Relaxed structures: K5CoPoO2

In K5CoPoO2, one Po atom in 4 was replaced by Te or Bi. All runs used one cell of 36 atoms, in which the atoms and the lattice relaxed.

K5CoPoO2 (P4/mmm), spin-polarized, relaxed in r2SCAN:
{"group": "P4/mmm", "cell": {"a": 5.446, "c": 8.915}, "sites": [["Co", "1b", 0, 0, 0.5], ["K", "1a", 0, 0, 0], ["K", "4i", 0, 0.5, 0.2774], ["O", "2g", 0, 0, 0.3051], ["Po", "1c", 0.5, 0.5, 0]]}

K5CoPoO2 (P4/mmm), spin-polarized, relaxed in PBEsol:
{"group": "P4/mmm", "cell": {"a": 5.41, "c": 8.837}, "sites": [["Co", "1b", 0, 0, 0.5], ["K", "1a", 0, 0, 0], ["K", "4i", 0, 0.5, 0.2789], ["O", "2g", 0, 0, 0.3046], ["Po", "1c", 0.5, 0.5, 0]]}

K5CoPoO2 (P4/mmm), spin-polarized, relaxed in r2SCAN+rVV10:
{"group": "P4/mmm", "cell": {"a": 5.407, "c": 8.858}, "sites": [["Co", "1b", 0, 0, 0.5], ["K", "1a", 0, 0, 0], ["K", "4i", 0, 0.5, 0.2776], ["O", "2g", 0, 0, 0.3042], ["Po", "1c", 0.5, 0.5, 0]]}

Te substituting for Po in K5CoPoO2 (P4/mmm), 1 in 4, spin-polarized, relaxed in r2SCAN:
{"group": "I4/mmm", "cell": {"a": 10.87, "c": 17.829}, "sites": [["Co", "8f", 0.25, 0.25, 0.25], ["K", "8h", 0.2496, 0.2496, 0.5], ["K", "16n", 0, 0.2474, 0.3632], ["K", "16n", 0, 0.2508, 0.1384], ["O", "16m", 0.2499, 0.2499, 0.1521], ["Po", "2a", 0, 0, 0], ["Po", "4c", 0, 0.5, 0], ["Te", "2b", 0, 0, 0.5]]}

Te substituting for Po in K5CoPoO2 (P4/mmm), 1 in 4, spin-polarized, relaxed in PBEsol:
{"group": "I4/mmm", "cell": {"a": 10.796, "c": 17.64}, "sites": [["Co", "8f", 0.25, 0.25, 0.25], ["K", "8h", 0.249, 0.249, 0.5], ["K", "16n", 0, 0.2478, 0.3617], ["K", "16n", 0, 0.2504, 0.1395], ["O", "16m", 0.2496, 0.2496, 0.3478], ["Po", "2a", 0, 0, 0], ["Po", "4c", 0, 0.5, 0], ["Te", "2b", 0, 0, 0.5]]}

Te substituting for Po in K5CoPoO2 (P4/mmm), 1 in 4, spin-polarized, relaxed in r2SCAN+rVV10:
{"group": "I4/mmm", "cell": {"a": 10.793, "c": 17.723}, "sites": [["Co", "8f", 0.25, 0.25, 0.25], ["K", "8h", 0.2499, 0.2499, 0], ["K", "16n", 0, 0.247, 0.1366], ["K", "16n", 0, 0.251, 0.3613], ["O", "16m", 0.2498, 0.2498, 0.1517], ["Po", "2b", 0, 0, 0.5], ["Po", "4c", 0, 0.5, 0], ["Te", "2a", 0, 0, 0]]}

Bi substituting for Po in K5CoPoO2 (P4/mmm), 1 in 4, spin-polarized, relaxed in r2SCAN:
{"group": "I4/mmm", "cell": {"a": 10.949, "c": 17.906}, "sites": [["Bi", "2b", 0, 0, 0.5], ["Co", "8f", 0.25, 0.25, 0.25], ["K", "8h", 0.2455, 0.2455, 0.5], ["K", "16n", 0, 0.2452, 0.3648], ["K", "16n", 0, 0.2511, 0.1358], ["O", "16m", 0.2471, 0.2471, 0.1533], ["Po", "2a", 0, 0, 0], ["Po", "4c", 0, 0.5, 0]]}

Bi substituting for Po in K5CoPoO2 (P4/mmm), 1 in 4, spin-polarized, relaxed in PBEsol:
{"group": "I4/mmm", "cell": {"a": 10.874, "c": 17.762}, "sites": [["Bi", "2b", 0, 0, 0.5], ["Co", "8f", 0.25, 0.25, 0.25], ["K", "8h", 0.2463, 0.2463, 0.5], ["K", "16n", 0, 0.2456, 0.3634], ["K", "16n", 0, 0.2512, 0.1372], ["O", "16m", 0.2476, 0.2476, 0.1531], ["Po", "2a", 0, 0, 0], ["Po", "4c", 0, 0.5, 0]]}

Bi substituting for Po in K5CoPoO2 (P4/mmm), 1 in 4, spin-polarized, relaxed in r2SCAN+rVV10:
{"group": "I4/mmm", "cell": {"a": 10.884, "c": 17.801}, "sites": [["Bi", "2b", 0, 0, 0.5], ["Co", "8f", 0.25, 0.25, 0.25], ["K", "8h", 0.2458, 0.2458, 0.5], ["K", "16n", 0, 0.2458, 0.3645], ["K", "16n", 0, 0.251, 0.1361], ["O", "16m", 0.2475, 0.2475, 0.153], ["Po", "2a", 0, 0, 0], ["Po", "4c", 0, 0.5, 0]]}
